Relaxed crystal structures

Dy7Ir2Te2 (Imm2), relaxed in r2SCAN:
{"group": "Imm2", "cell": {"a": 3.945, "b": 15.702, "c": 9.462}, "sites": [["Dy", "2a", 0, 0, 0], ["Dy", "4d", 0, 0.1314, 0.4137], ["Dy", "4d", 0, 0.3148, 0.6242], ["Dy", "4d", 0, 0.3541, 0.2679], ["Ir", "4d", 0, 0.2389, 0.9258], ["Te", "2a", 0, 0, 0.6611], ["Te", "2b", 0, 0.5, 0.7603]]}

Na6Te5 (Imm2), relaxed in r2SCAN:
{"group": "Imm2", "cell": {"a": 4.488, "b": 17.088, "c": 9.022}, "sites": [["Te", "2a", 0, 0, 0.04], ["Na", "4d", 0, 0.123, 0.4521], ["Na", "4d", 0, 0.3227, 0.6522], ["Na", "4d", 0, 0.3436, 0.2767], ["Te", "4d", 0, 0.2532, 0.9672], ["Te", "2a", 0, 0, 0.7267], ["Te", "2b", 0, 0.5, 0.7772]]}

Na4Li2Te5 (Imm2), relaxed in r2SCAN:
{"group": "Imm2", "cell": {"a": 4.534, "b": 17.586, "c": 7.978}, "sites": [["Te", "2a", 0, 0, 0.04], ["Na", "4d", 0, 0.134, 0.3665], ["Li", "4d", 0, 0.2603, 0.6755], ["Na", "4d", 0, 0.3732, 0.3094], ["Te", "4d", 0, 0.2471, 1.0067], ["Te", "2a", 0, 0, 0.6724], ["Te", "2b", 0, 0.5, 0.7992]]}

Na6Te5 (Imm2), relaxed in r2SCAN:
{"group": "Imm2", "cell": {"a": 4.421, "b": 17.518, "c": 9.094}, "sites": [["Te", "2a", 0, 0, 0.0657], ["Na", "4d", 0, 0.1624, 0.2537], ["Na", "4d", 0, 0.1786, 0.6163], ["Na", "4d", 0, 0.3785, 0.4488], ["Te", "4d", 0, 0.2449, 0.9293], ["Te", "2a", 0, 0, 0.54], ["Te", "2b", 0, 0.5, 0.8152]]}

K2Na2Li2Te5 (Imm2), relaxed in r2SCAN:
{"group": "Imm2", "cell": {"a": 4.516, "b": 18.673, "c": 8.193}, "sites": [["Te", "2a", 0, 0, 0.0377], ["Na", "4d", 0, 0.1402, 0.2895], ["Li", "4d", 0, 0.245, 0.6218], ["K", "4d", 0, 0.3849, 0.2964], ["Te", "4d", 0, 0.2543, 0.9498], ["Te", "2a", 0, 0, 0.55], ["Te", "2b", 0, 0.5, 0.7935]]}

K4Cu2Te5 (Imm2), relaxed in r2SCAN:
{"group": "Imm2", "cell": {"a": 4.401, "b": 20.63, "c": 7.914}, "sites": [["Te", "2a", 0, 0, 0.03], ["K", "4d", 0, 0.1358, 0.3029], ["Cu", "4d", 0, 0.2491, 0.6392], ["K", "4d", 0, 0.3822, 0.3027], ["Te", "4d", 0, 0.2478, 0.9688], ["Te", "2a", 0, 0, 0.5765], ["Te", "2b", 0, 0.5, 0.8025]]}

K2Li4Te5 (Immm), relaxed in r2SCAN:
{"group": "Immm", "cell": {"a": 4.453, "b": 8.252, "c": 17.28}, "sites": [["K", "4i", 0, 0, 0.3913], ["Li", "8l", 0, 0.1833, 0.1818], ["Te", "2b", 0, 0.5, 0.5], ["Te", "4g", 0, 0.2498, 0], ["Te", "4j", 0.5, 0, 0.2391]]}

K2Na4Te5 (Immm), relaxed in r2SCAN:
{"group": "Immm", "cell": {"a": 4.508, "b": 8.984, "c": 18.171}, "sites": [["K", "4i", 0, 0, 0.3957], ["Na", "8l", 0, 0.1819, 0.1767], ["Te", "2b", 0, 0.5, 0.5], ["Te", "4g", 0, 0.2366, 0], ["Te", "4j", 0.5, 0, 0.2523]]}

Rb2Na2Li2Te5 (Imm2), relaxed in r2SCAN:
{"group": "Imm2", "cell": {"a": 4.553, "b": 19.149, "c": 8.306}, "sites": [["Te", "2a", 0, 0, 0.0416], ["Na", "4d", 0, 0.1384, 0.2926], ["Li", "4d", 0, 0.2468, 0.6152], ["Rb", "4d", 0, 0.386, 0.2917], ["Te", "4d", 0, 0.2574, 0.942], ["Te", "2a", 0, 0, 0.54], ["Te", "2b", 0, 0.5, 0.7904]]}

Rb2Na2Au2Te5 (Imm2), relaxed in r2SCAN:
{"group": "Imm2", "cell": {"a": 4.54, "b": 19.159, "c": 8.338}, "sites": [["Te", "2a", 0, 0, 0.0416], ["Na", "4d", 0, 0.1374, 0.2891], ["Au", "4d", 0, 0.2511, 0.633], ["Rb", "4d", 0, 0.386, 0.2927], ["Te", "4d", 0, 0.2544, 0.9539], ["Te", "2a", 0, 0, 0.5395], ["Te", "2b", 0, 0.5, 0.7907]]}
